Relaxed point defects in BaW2TeO9 (Pnma)

Each is one defect in a periodic cell, named by the atoms that it adds and removes. Nearby atoms may have rearranged, and its site needn't be the most stable one. Unless it was free, the lattice is the bulk crystal's, which may come from another functional.

O in place of one Ba atom (Ba7O73Te8W16, charge +5, atomic moments summing to 0.9 μB), loosely relaxed in r2SCAN:
104
Lattice="0 11.188 0 0 5.594 -9.883 -14.0329 0 0" pbc="T T T"
O -10.325 10.913 -9.585
O -10.333 14.267 -9.567
W -4.491 6.994 -9.476
Ba -12.428 12.587 -9.394
W -4.622 12.59 -9.434
O -9.789 5.725 -9.29
O -9.81 8.274 -9.261
O -7.787 10.013 -9.247
O -7.788 15.148 -9.245
O -13.1 9.82 -8.94
O -13.088 15.334 -8.929
O -5.623 5.59 -8.279
O -5.614 8.404 -8.282
O -5.641 11.197 -8.119
O -5.635 13.984 -8.121
Te -9.114 6.988 -8.001
O -1.019 11.211 -7.951
O -1.034 13.98 -7.95
O -1.137 5.469 -7.841
O -1.163 8.558 -7.8
O -3.441 12.585 -7.791
O -3.456 6.997 -7.715
Te -8.832 12.581 -7.671
W -6.573 9.748 -7.624
W -6.576 15.429 -7.625
W -13.826 4.298 -7.362
W -13.787 9.743 -7.348
O -8.106 5.636 -7.174
O -8.091 8.329 -7.177
Te -1.817 12.596 -6.894
O -8.019 11.163 -6.773
O -8.011 13.99 -6.768
O -10.422 6.99 -6.694
Te -1.918 7.047 -6.694
O -12.714 11.233 -6.656
O -12.73 13.896 -6.657
O -12.732 5.601 -6.583
O -12.747 8.365 -6.585
O -10.347 12.578 -6.501
O -6.175 4.351 -5.891
O -6.172 9.633 -5.891
W -12.012 12.611 -5.562
O -0.78 4.091 -5.47
W -11.968 7.002 -5.493
O -0.778 9.911 -5.456
Ba -5.472 12.592 -5.528
O -3.028 5.609 -5.376
Ba -5.42 6.993 -5.441
O -3.009 8.391 -5.411
O -3.229 11.094 -5.291
O -3.227 14.088 -5.306
W -2.342 4.179 -4.508
O -13.416 6.981 -4.468
W -2.333 9.825 -4.497
O -13.553 12.578 -4.49
O -11.304 2.869 -4.406
Ba -8.521 4.174 -4.417
O -11.19 5.517 -4.394
O -11.192 8.442 -4.39
Ba -8.527 9.798 -4.423
O -11.304 11.089 -4.415
O -7.965 6.99 -3.923
O -7.963 12.58 -3.929
O -1.412 2.774 -3.197
O -1.321 5.588 -3.186
O -1.328 8.384 -3.199
O -1.418 11.204 -3.188
O -5.93 2.805 -3.091
Te -11.911 4.202 -3.11
Te -11.913 9.799 -3.113
O -5.885 11.214 -3.087
O -5.989 5.617 -2.969
O -6.028 8.4 -2.973
O -3.554 4.3 -2.918
O -3.562 9.654 -2.929
W -0.326 12.588 -2.79
W -0.334 6.991 -2.689
W -7.266 1.39 -2.292
O -12.999 2.909 -2.331
O -13 11.084 -2.316
O -12.812 5.591 -2.214
W -7.359 6.986 -2.245
O -12.821 8.405 -2.23
O -10.38 3.996 -2.12
O -10.382 9.978 -2.116
Te -5.181 4.178 -2.001
Te -5.183 9.814 -2.001
O -8.176 2.787 -1.568
O -8.349 5.574 -1.606
O -8.376 8.371 -1.587
O -8.144 11.149 -1.591
O -1.382 1.397 -0.881
O -0.643 6.996 -0.928
O -5.957 1.404 -0.704
O -0.041 1.408 -0.723
Ba -1.53 4.323 -0.592
O -6.163 7 -0.59
Ba -1.525 9.662 -0.601
W -9.218 4.185 -0.422
W -9.218 9.783 -0.425
O -3.633 2.747 -0.323
O -3.807 5.651 -0.333
O -3.8 8.337 -0.331
O -3.639 11.236 -0.325

O in place of one Ba atom (Ba7O73Te8W16, charge -1, atomic moments summing to 0.8 μB), loosely relaxed in r2SCAN:
104
Lattice="0 11.188 0 0 5.594 -9.883 -14.0329 0 0" pbc="T T T"
O -10.305 11.068 -9.686
O -10.303 14.114 -9.662
O -9.98 5.629 -9.523
O -9.997 8.364 -9.47
W -4.564 6.998 -9.364
W -4.656 12.576 -9.35
O -7.866 9.941 -9.296
O -7.856 15.231 -9.305
Ba -12.523 12.619 -9.249
O -13.138 9.877 -8.896
O -13.165 15.364 -8.925
O -5.735 5.57 -8.222
O -5.778 8.352 -8.202
Te -9.095 6.993 -8.149
O -5.759 11.166 -8.129
O -5.795 13.943 -8.12
O -1.171 11.181 -7.97
O -1.138 13.973 -8.005
O -1.196 5.534 -7.917
O -1.175 8.468 -7.893
Te -8.869 12.58 -7.864
O -3.567 12.584 -7.655
O -3.533 6.99 -7.626
W -6.742 9.738 -7.599
W -6.741 15.406 -7.613
W -13.718 4.244 -7.254
O -10.655 6.948 -7.2
W -13.719 9.771 -7.24
O -10.595 12.552 -7.15
O -8.253 5.57 -7.136
O -8.29 8.428 -7.129
Te -1.794 6.987 -6.865
Te -1.821 12.597 -6.915
O -8.158 11.176 -6.816
O -8.193 14.006 -6.828
O -12.848 11.243 -6.591
O -12.787 13.982 -6.647
O -12.815 5.608 -6.529
O -12.783 8.428 -6.531
O -6.278 4.286 -5.886
O -6.266 9.667 -5.879
O -0.928 4.118 -5.632
O -0.926 9.876 -5.55
Ba -5.372 6.948 -5.45
W -11.605 6.991 -5.454
Ba -5.479 12.578 -5.52
W -11.723 12.613 -5.425
O -3.227 8.493 -5.174
O -3.327 14.081 -5.169
O -3.112 5.575 -5.053
O -3.258 11.187 -5.037
O -10.79 2.757 -4.753
O -10.66 8.327 -4.805
O -10.73 5.649 -4.721
O -10.843 11.258 -4.7
W -2.306 4.11 -4.426
Ba -8.57 4.161 -4.371
Ba -8.551 9.839 -4.377
W -2.349 9.819 -4.418
O -13.154 12.686 -4.272
O -12.99 7.056 -4.218
O -7.777 6.995 -4.005
O -7.802 12.596 -3.98
O -1.223 2.756 -3.361
O -1.221 8.357 -3.275
O -1.072 5.532 -3.228
O -1.125 11.126 -3.16
O -5.801 2.781 -3.027
O -5.84 5.604 -2.975
O -5.835 8.368 -2.957
Te -12.124 9.779 -3.021
O -5.799 11.199 -3.041
Te -12.198 4.216 -2.924
O -3.397 4.21 -2.671
O -3.406 9.75 -2.665
W -0.218 7.004 -2.643
W -0.214 12.566 -2.571
W -7.222 1.397 -2.286
W -7.277 6.975 -2.29
O -10.405 9.839 -2.193
O -10.474 4.021 -2.141
O -12.658 11.314 -2.12
O -13.034 2.895 -1.876
Te -5.11 4.179 -1.935
O -12.736 5.688 -1.872
O -12.884 8.471 -1.861
Te -5.129 9.807 -1.93
O -8.175 2.8 -1.663
O -8.298 5.57 -1.734
O -8.269 8.375 -1.698
O -8.157 11.158 -1.69
O -1.505 1.687 -1.12
O -0.783 6.995 -0.943
O -0.295 0.972 -0.668
O -6.014 1.391 -0.655
O -6.139 6.959 -0.603
W -9.34 4.201 -0.497
Ba -1.448 4.284 -0.52
Ba -1.486 9.715 -0.525
W -9.333 9.77 -0.511
O -3.734 2.786 -0.158
O -3.775 5.657 -0.207
O -3.822 8.347 -0.191
O -3.691 11.254 -0.2

O in place of one Te atom (Ba8O73Te7W16, charge +2), loosely relaxed in r2SCAN:
104
Lattice="0 11.188 0 0 5.594 -9.883 -14.0329 0 0" pbc="T T T"
O -10.391 8.64 -9.652
O -10.318 16.593 -9.688
O -9.852 11.325 -9.458
W -4.62 6.973 -9.425
W -4.563 12.694 -9.437
O -9.872 13.864 -9.426
Ba -12.503 6.982 -9.299
O -7.865 9.6 -9.291
Ba -12.599 12.607 -9.326
O -7.816 15.543 -9.313
O -13.144 9.863 -8.888
O -13.11 15.39 -8.869
O -5.776 13.901 -8.262
O -5.6 5.535 -8.193
O -5.809 8.294 -8.178
O -5.558 11.104 -8.195
Te -9.16 12.604 -8.149
O -1.097 5.599 -7.979
O -1.083 8.4 -7.984
O -1.062 14.006 -7.98
O -1.121 11.175 -7.925
W -6.682 9.815 -7.8
O -3.521 7.043 -7.738
O -3.491 12.688 -7.737
W -6.689 15.415 -7.629
O -9.175 7.042 -7.472
O -8.188 11.234 -7.312
W -13.712 4.208 -7.191
O -10.489 6.718 -7.157
W -13.708 9.791 -7.199
O -10.727 12.537 -7.209
O -8.25 13.926 -7.225
Te -1.823 7.003 -6.938
Te -1.804 12.62 -6.906
O -7.953 5.392 -6.796
O -8.673 8.037 -6.8
O -12.712 8.355 -6.668
O -12.771 5.654 -6.585
O -12.815 11.188 -6.505
O -12.789 14.004 -6.532
O -6.6 9.688 -6.016
O -6.16 3.991 -5.915
O -0.956 4.227 -5.607
Ba -5.518 6.975 -5.583
O -0.914 9.693 -5.588
Ba -5.482 12.561 -5.599
W -11.73 7.014 -5.354
W -11.638 12.594 -5.364
O -3.209 11.142 -5.285
O -3.316 5.52 -5.181
O -3.316 8.463 -5.166
O -3.261 14.011 -5.158
O -10.765 8.363 -4.802
O -10.717 2.76 -4.733
O -10.728 11.262 -4.677
O -10.828 5.676 -4.645
W -2.421 4.199 -4.465
W -2.404 9.793 -4.489
Ba -8.538 4.263 -4.427
Ba -8.59 9.756 -4.263
O -13.129 7.091 -4.198
O -13.031 12.623 -4.188
O -7.821 7.011 -4.002
O -7.865 12.636 -3.984
O -1.285 5.6 -3.269
O -1.2 11.201 -3.288
O -1.208 2.834 -3.25
O -1.322 8.417 -3.22
O -5.801 5.64 -3.064
O -5.816 8.397 -3.055
O -5.955 11.213 -3.057
O -5.947 2.82 -2.91
Te -12.22 4.231 -2.914
Te -12.208 9.76 -2.866
O -3.471 9.927 -2.788
O -3.456 4.151 -2.724
W -0.395 7.007 -2.603
W -0.294 12.606 -2.635
W -7.278 1.421 -2.309
W -7.233 6.991 -2.314
O -10.498 4.419 -2.096
O -10.501 9.539 -2.074
Te -5.161 9.818 -1.991
Te -5.141 4.276 -1.921
O -12.945 5.638 -1.888
O -12.854 11.21 -1.853
O -12.859 2.818 -1.844
O -13.008 8.411 -1.811
O -8.157 5.557 -1.703
O -8.172 8.411 -1.691
O -8.34 11.183 -1.716
O -8.376 2.782 -1.646
O -0.834 1.405 -0.936
O -0.935 6.971 -0.913
O -6.128 1.319 -0.655
O -6.051 6.985 -0.668
W -9.323 4.134 -0.556
Ba -1.479 9.83 -0.556
Ba -1.547 4.18 -0.516
W -9.244 9.867 -0.519
O -3.735 8.417 -0.357
O -3.856 2.788 -0.269
O -3.727 5.717 -0.277
O -3.706 11.287 -0.304

O in place of one Te atom (Ba8O73Te7W16, charge +4, atomic moments summing to 1.7 μB), loosely relaxed in r2SCAN:
104
Lattice="0 11.188 0 0 5.594 -9.883 -14.0329 0 0" pbc="T T T"
O -10.525 16.465 -9.707
O -10.178 8.591 -9.542
O -7.673 9.763 -9.434
O -9.834 11.322 -9.426
Ba -12.553 12.566 -9.369
O -9.93 13.836 -9.433
Ba -12.455 7.039 -9.283
W -4.835 7.072 -9.347
W -4.748 12.46 -9.35
O -7.937 15.584 -9.328
O -13.177 9.901 -8.894
O -13.142 15.276 -8.906
O -5.594 11.284 -8.289
O -5.759 14.106 -8.257
O -5.942 5.725 -8.096
O -5.62 8.407 -8.134
O -1.095 8.37 -8.051
Te -9.173 12.595 -8.141
O -1.009 5.576 -7.979
O -3.503 6.75 -7.889
O -1.17 11.157 -7.787
O -3.478 12.821 -7.828
O -1.085 14.019 -7.778
W -6.84 15.403 -7.709
O -9.263 6.344 -7.611
W -6.838 9.697 -7.542
O -8.063 11.366 -7.292
O -8.319 13.994 -7.252
W -13.621 4.164 -7.193
W -13.683 9.761 -7.193
O -10.712 12.456 -7.174
O -10.431 6.881 -7.145
Te -1.828 6.969 -7.025
O -8.086 8.659 -6.93
O -8.558 5.55 -6.759
Te -1.935 12.61 -6.808
O -12.705 8.311 -6.703
O -12.664 5.603 -6.644
O -12.708 13.969 -6.535
O -12.805 11.119 -6.446
O -6.508 4.189 -5.945
O -6.135 10.097 -5.945
O -0.912 9.545 -5.605
Ba -5.468 12.7 -5.574
O -0.801 4.318 -5.538
Ba -5.462 6.904 -5.536
O -3.004 11.223 -5.465
O -2.926 13.899 -5.386
W -11.711 6.943 -5.347
W -11.59 12.569 -5.33
O -3.277 5.399 -5.222
O -3.397 8.564 -5.087
O -10.636 2.71 -4.717
O -10.82 8.332 -4.75
O -10.814 5.642 -4.598
O -10.739 11.215 -4.591
W -2.271 4.189 -4.474
W -2.328 9.806 -4.508
Ba -8.544 9.71 -4.392
Ba -8.583 4.269 -4.261
O -13.171 6.986 -4.251
O -12.998 12.67 -4.185
O -7.673 7.117 -4.024
O -7.761 12.442 -3.975
O -1.128 11.188 -3.39
O -1.363 5.595 -3.252
O -1.359 8.408 -3.257
O -1.163 2.823 -3.235
O -5.813 5.609 -3.051
O -5.978 2.755 -3.012
Te -12.234 9.749 -2.965
O -3.489 3.97 -2.884
Te -12.216 4.188 -2.843
O -5.734 8.452 -2.775
O -3.355 10.116 -2.768
W -0.407 7.012 -2.621
O -5.979 11.09 -2.558
W -0.262 12.568 -2.622
W -7.368 1.36 -2.25
W -7.259 7.029 -2.282
O -10.536 9.496 -2.135
Te -5.154 4.167 -2.03
O -10.559 4.41 -1.965
O -13.049 5.589 -1.881
O -13.015 8.37 -1.907
O -12.845 11.186 -1.898
O -12.901 2.781 -1.776
O -8.402 2.81 -1.763
O -8.255 5.609 -1.804
Te -4.864 9.775 -1.779
O -8.23 8.426 -1.694
O -8.513 11.243 -1.652
O -0.891 1.304 -0.958
O -0.951 7.017 -0.928
O -6.298 1.608 -0.553
Ba -1.533 4.143 -0.559
O -6.184 6.912 -0.62
O -4.099 8.538 -0.558
W -9.396 9.822 -0.56
W -9.216 4.139 -0.498
O -3.7 5.801 -0.361
Ba -1.541 9.807 -0.434
O -4.305 11.059 -0.416
O -3.783 2.582 -0.295

O in place of one Te atom (Ba8O73Te7W16, charge -2), loosely relaxed in r2SCAN:
104
Lattice="0 11.188 0 0 5.594 -9.883 -14.0329 0 0" pbc="T T T"
O -10.319 14.037 -9.752
O -10.323 11.076 -9.65
O -10.221 5.53 -9.53
W -4.625 6.942 -9.4
Ba -12.439 6.955 -9.291
Ba -12.49 12.583 -9.322
W -4.71 12.64 -9.346
O -8.109 9.588 -9.195
O -7.912 15.207 -9.227
O -13.199 9.696 -8.89
O -13.218 15.326 -8.912
O -5.588 5.392 -8.37
O -5.835 10.925 -8.345
O -5.942 8.128 -8.156
O -5.925 13.621 -8.175
O -1.09 5.655 -8.013
O -1.074 11.246 -8.038
O -1.243 8.477 -7.899
Te -8.813 12.635 -7.901
O -1.217 14.048 -7.911
W -6.86 9.619 -7.675
O -3.571 6.914 -7.649
O -3.569 12.446 -7.645
W -6.705 15.411 -7.54
O -9.245 7.475 -7.302
W -13.726 4.239 -7.199
W -13.774 9.816 -7.208
O -10.587 12.663 -7.173
O -10.708 7.786 -7.136
Te -1.857 6.993 -6.9
O -8.167 11.184 -6.903
Te -1.853 12.578 -6.913
O -7.826 5.374 -6.826
O -12.716 5.644 -6.704
O -8.434 8.465 -6.683
O -12.765 11.207 -6.66
O -8.158 13.952 -6.743
O -12.939 8.401 -6.452
O -12.832 14.003 -6.546
O -5.847 3.976 -5.98
O -6.327 9.65 -5.953
O -0.934 4.344 -5.613
Ba -5.562 6.963 -5.566
O -0.997 9.98 -5.62
Ba -5.563 12.514 -5.612
W -11.558 7.11 -5.44
W -11.598 12.576 -5.446
O -3.242 8.481 -5.22
O -3.193 14.047 -5.221
O -3.318 5.556 -5.08
O -10.567 5.718 -5.118
O -3.359 11.166 -5.018
O -10.695 11.22 -4.811
O -10.767 2.729 -4.668
Ba -8.458 4.186 -4.435
W -2.393 4.213 -4.448
O -10.779 8.317 -4.422
W -2.413 9.82 -4.436
O -13.008 6.831 -4.259
Ba -8.505 9.779 -4.306
O -13.055 12.47 -4.282
O -7.83 6.919 -3.994
O -7.827 12.526 -3.99
O -1.132 8.427 -3.364
O -1.149 2.84 -3.33
O -1.254 5.619 -3.247
O -1.263 11.216 -3.207
O -5.882 8.385 -3.091
O -5.848 2.766 -3.038
Te -12.169 4.252 -3.021
O -5.841 5.564 -3.049
O -5.827 11.164 -3.048
Te -12.144 9.84 -2.944
O -3.419 4.107 -2.709
W -0.239 7.006 -2.697
O -3.415 9.66 -2.695
W -0.249 12.611 -2.663
O -10.414 4.411 -2.367
W -7.281 1.403 -2.29
W -7.309 6.984 -2.278
O -10.441 9.954 -2.187
O -12.759 2.766 -2.026
Te -5.159 4.184 -1.958
O -12.793 8.355 -1.963
Te -5.172 9.751 -1.989
O -12.93 5.551 -1.863
O -8.288 8.394 -1.755
O -12.929 11.181 -1.835
O -8.253 2.815 -1.75
O -8.21 5.568 -1.614
O -8.195 11.178 -1.629
O -0.783 1.53 -0.963
O -0.804 7.075 -0.997
O -6.064 7.063 -0.755
O -6.033 1.4 -0.711
W -9.471 4.167 -0.561
Ba -1.506 9.801 -0.556
Ba -1.583 4.265 -0.534
W -9.375 9.823 -0.425
O -3.658 11.329 -0.358
O -3.842 5.684 -0.264
O -10.47 2.816 -0.174
O -3.794 2.805 -0.061
O -3.766 8.396 -0.062

O in place of one Te atom (Ba8O73Te7W16, charge -4), loosely relaxed in r2SCAN:
104
Lattice="0 11.188 0 0 5.594 -9.883 -14.0329 0 0" pbc="T T T"
O -10.211 8.41 -9.818
O -10.26 13.961 -9.808
O -10.343 11.093 -9.726
O -10.23 16.644 -9.658
O -7.86 9.998 -9.49
W -4.653 6.96 -9.371
Ba -12.481 12.589 -9.351
Ba -12.306 6.98 -9.266
W -4.847 12.589 -9.339
O -7.867 15.182 -9.344
O -13.221 9.706 -8.901
O -13.225 15.396 -8.893
O -5.841 5.701 -8.168
O -5.634 8.447 -8.244
O -5.996 11.256 -8.206
O -5.772 13.93 -8.239
O -1.077 11.254 -7.998
O -1.277 14.062 -7.957
O -1.129 5.63 -7.932
O -1.289 8.501 -7.887
Te -8.838 12.456 -7.919
O -8.307 8.385 -7.83
O -3.577 12.472 -7.667
W -6.838 4.294 -7.554
O -3.555 6.932 -7.614
W -6.839 9.651 -7.606
W -13.793 4.179 -7.195
W -13.778 9.782 -7.204
O -10.607 12.622 -7.203
O -8.278 5.123 -6.98
O -10.791 7.026 -7.021
Te -1.856 7.014 -6.855
O -8.402 10.942 -6.89
Te -1.885 12.597 -6.921
O -8.028 13.708 -6.79
O -12.911 13.877 -6.656
O -12.736 11.134 -6.619
O -12.837 5.495 -6.479
O -7.789 8.2 -6.497
O -12.975 8.339 -6.518
O -6.087 4.148 -5.918
O -6.086 9.943 -5.95
Ba -5.555 12.578 -5.652
O -0.99 4.169 -5.569
Ba -5.46 7.043 -5.571
O -0.968 9.949 -5.575
W -11.559 7.011 -5.454
W -11.644 12.585 -5.465
O -3.231 8.517 -5.16
O -3.264 5.555 -5.074
O -3.31 14.044 -5.112
O -3.291 11.217 -5.011
O -10.814 2.8 -4.808
O -10.704 11.295 -4.747
O -10.77 5.659 -4.595
O -10.837 8.419 -4.627
Ba -8.53 4.199 -4.476
W -2.418 4.178 -4.388
Ba -8.508 9.784 -4.4
W -2.386 9.859 -4.389
O -13.083 12.548 -4.294
O -13.178 6.966 -4.237
O -7.739 6.935 -4.116
O -7.829 12.537 -4.03
O -1.217 2.792 -3.231
O -1.269 5.565 -3.188
O -1.255 8.418 -3.245
O -1.199 11.176 -3.164
O -5.802 8.357 -3.081
O -5.805 2.732 -3.03
Te -12.169 4.239 -3.04
O -5.84 5.555 -2.98
Te -12.156 9.811 -2.994
O -5.84 11.161 -3.023
W -0.263 6.998 -2.71
O -3.436 9.782 -2.657
O -3.451 4.167 -2.649
W -0.226 12.606 -2.579
W -7.309 6.982 -2.376
W -7.269 1.4 -2.336
O -10.444 4.165 -2.331
O -10.433 9.854 -2.274
O -12.826 2.782 -1.965
Te -5.187 9.744 -1.951
Te -5.186 4.151 -1.891
O -12.856 5.59 -1.903
O -8.356 5.63 -1.852
O -12.857 8.421 -1.92
O -8.26 8.437 -1.888
O -12.826 11.233 -1.888
O -8.202 2.834 -1.787
O -8.214 11.198 -1.679
O -0.77 1.441 -0.885
O -0.751 7.018 -0.948
O -6.043 1.397 -0.686
O -6.206 7.034 -0.728
W -9.385 4.205 -0.573
Ba -1.599 4.299 -0.523
Ba -1.563 9.725 -0.547
W -9.349 9.753 -0.52
O -3.675 2.642 -0.219
O -4.009 5.547 -0.176
O -3.813 8.22 -0.236
O -3.794 11.149 -0.135

O in place of one Te atom (Ba8O73Te7W16, charge +1, atomic moments summing to 0.9 μB), loosely relaxed in r2SCAN:
104
Lattice="0 11.188 0 0 5.594 -9.883 -14.0329 0 0" pbc="T T T"
O -10.464 8.674 -9.782
O -10.101 16.605 -9.573
O -9.845 11.304 -9.506
O -9.852 13.848 -9.453
W -4.707 6.951 -9.387
O -7.631 15.333 -9.407
Ba -12.404 6.918 -9.292
O -7.897 9.524 -9.344
Ba -12.566 12.604 -9.33
W -4.72 12.766 -9.348
O -13.12 9.795 -8.886
O -13.153 15.354 -8.861
O -5.659 10.99 -8.307
Te -9.16 12.615 -8.186
O -5.706 13.779 -8.179
O -5.614 5.515 -8.135
O -5.922 8.211 -8.096
O -1.121 5.59 -7.965
O -1.055 11.166 -7.974
O -1.119 13.993 -7.973
O -1.097 8.402 -7.95
O -3.456 12.414 -7.826
O -3.539 7.048 -7.692
W -6.785 9.751 -7.746
O -9.31 7.644 -7.622
W -6.819 4.294 -7.537
O -8.212 11.226 -7.349
W -13.728 4.22 -7.169
O -10.499 7.131 -7.174
W -13.706 9.777 -7.204
O -10.722 12.553 -7.215
O -8.192 13.858 -7.19
O -8.086 5.355 -6.954
Te -1.842 6.995 -6.916
Te -1.81 12.567 -6.94
O -8.637 8.463 -6.793
O -12.749 5.649 -6.621
O -12.751 8.36 -6.585
O -12.803 11.188 -6.544
O -12.824 13.998 -6.515
O -6.513 9.77 -5.974
O -6.168 3.924 -5.896
O -0.967 4.235 -5.588
Ba -5.464 7.011 -5.553
O -0.921 9.766 -5.582
Ba -5.498 12.518 -5.625
W -11.643 12.568 -5.38
W -11.691 7.045 -5.348
O -3.281 8.471 -5.157
O -3.23 11.157 -5.191
O -3.258 14.002 -5.175
O -3.323 5.508 -5.112
O -10.778 5.656 -4.785
O -10.744 2.735 -4.711
O -10.728 11.231 -4.716
O -10.77 8.35 -4.637
Ba -8.559 4.232 -4.48
W -2.389 9.804 -4.453
W -2.43 4.169 -4.43
Ba -8.561 9.765 -4.25
O -13.098 7.007 -4.193
O -13.046 12.554 -4.206
O -7.761 6.913 -4.073
O -7.931 12.539 -4.033
O -1.192 2.812 -3.252
O -1.277 5.585 -3.251
O -1.282 8.401 -3.236
O -1.203 11.183 -3.224
O -5.879 8.45 -3.081
O -5.897 11.214 -3.102
O -5.957 2.731 -2.937
Te -12.212 4.243 -2.939
O -5.632 5.789 -2.919
Te -12.188 9.76 -2.836
O -3.421 4.107 -2.665
O -3.456 9.854 -2.743
W -0.375 6.988 -2.596
W -0.268 12.597 -2.616
W -7.188 1.532 -2.424
W -7.236 6.964 -2.364
O -10.481 4.468 -2.194
O -10.524 9.592 -2
Te -5.187 9.839 -2.008
O -12.812 2.793 -1.894
O -12.956 5.607 -1.857
O -8.11 5.493 -1.763
O -8.267 8.333 -1.795
O -12.993 8.384 -1.814
O -12.863 11.2 -1.815
O -8.41 2.754 -1.728
Te -4.975 4.495 -1.675
O -8.256 11.098 -1.74
O -0.801 1.436 -0.914
O -0.936 6.969 -0.907
O -6.16 1.276 -0.634
W -9.312 4.131 -0.612
O -6.143 7.094 -0.644
W -9.096 9.922 -0.569
Ba -1.558 4.162 -0.482
O -3.914 5.676 -0.518
Ba -1.509 9.833 -0.541
O -3.721 11.316 -0.268
O -3.942 2.827 -0.158
O -3.761 8.399 -0.236

O in place of one Te atom (Ba8O73Te7W16, charge +3, atomic moments summing to 0.9 μB), loosely relaxed in r2SCAN:
104
Lattice="0 11.188 0 0 5.594 -9.883 -14.0329 0 0" pbc="T T T"
O -10.502 16.493 -9.722
O -10.171 8.58 -9.549
O -7.672 9.763 -9.44
O -9.839 11.319 -9.441
O -9.929 13.846 -9.445
Ba -12.477 7.034 -9.291
W -4.823 7.066 -9.322
W -4.733 12.454 -9.328
Ba -12.599 12.571 -9.348
O -7.926 15.584 -9.323
O -13.12 9.841 -8.893
O -13.075 15.361 -8.888
O -5.594 11.289 -8.259
Te -9.184 12.597 -8.158
O -5.753 14.106 -8.226
O -5.942 5.724 -8.075
O -5.63 8.407 -8.122
O -1.095 8.356 -8.057
O -1.028 5.572 -7.987
O -1.114 11.162 -7.98
O -0.996 13.986 -8.001
O -3.507 6.764 -7.856
O -3.427 12.837 -7.897
W -6.841 15.399 -7.692
O -9.274 6.334 -7.619
W -6.855 9.694 -7.541
O -8.083 11.362 -7.306
O -8.326 13.991 -7.259
W -13.642 4.175 -7.199
O -10.456 6.855 -7.167
W -13.697 9.751 -7.209
O -10.728 12.464 -7.204
Te -1.819 6.965 -7.003
Te -1.788 12.61 -6.964
O -8.117 8.66 -6.948
O -8.574 5.542 -6.759
O -12.729 8.308 -6.673
O -12.707 5.601 -6.583
O -12.834 11.135 -6.47
O -12.742 13.956 -6.549
O -6.524 4.192 -5.928
O -6.173 10.073 -5.932
O -0.98 9.636 -5.675
O -0.901 4.206 -5.623
Ba -5.459 12.676 -5.591
Ba -5.451 6.908 -5.517
W -11.607 12.571 -5.354
W -11.691 6.95 -5.347
O -3.224 11.145 -5.294
O -3.265 5.497 -5.192
O -3.204 14 -5.218
O -3.375 8.47 -5.066
O -10.641 2.715 -4.763
O -10.778 8.339 -4.783
O -10.785 5.648 -4.607
O -10.73 11.219 -4.646
W -2.361 4.171 -4.488
W -2.39 9.806 -4.516
Ba -8.54 9.715 -4.379
Ba -8.585 4.26 -4.248
O -13.113 7.011 -4.217
O -12.989 12.665 -4.177
O -7.656 7.125 -4.007
O -7.737 12.446 -3.97
O -1.141 11.185 -3.401
O -1.195 2.813 -3.26
O -1.289 5.584 -3.271
O -1.296 8.411 -3.268
O -5.932 2.746 -2.987
O -5.824 5.606 -3.023
Te -12.239 9.744 -2.943
O -3.451 4.096 -2.768
Te -12.22 4.192 -2.844
O -5.737 8.458 -2.751
O -3.312 10.033 -2.694
W -0.39 7.002 -2.631
W -0.288 12.572 -2.649
O -5.939 11.097 -2.544
W -7.253 7.028 -2.26
W -7.326 1.368 -2.249
O -10.517 9.524 -2.145
Te -5.145 4.181 -1.987
O -10.541 4.369 -1.988
O -12.994 5.6 -1.859
O -12.983 8.381 -1.861
O -12.856 11.184 -1.894
O -12.918 2.791 -1.787
O -8.373 2.81 -1.762
O -8.266 5.613 -1.799
O -8.231 8.431 -1.688
Te -4.851 9.766 -1.75
O -8.475 11.244 -1.652
O -0.898 1.309 -0.975
O -0.949 7.006 -0.94
Ba -1.515 4.157 -0.573
O -6.198 6.921 -0.595
W -9.379 9.837 -0.567
O -6.289 1.602 -0.529
W -9.215 4.134 -0.505
O -4.11 8.532 -0.519
Ba -1.49 9.79 -0.477
O -3.724 5.776 -0.359
O -4.299 11.054 -0.387
O -3.775 2.578 -0.273
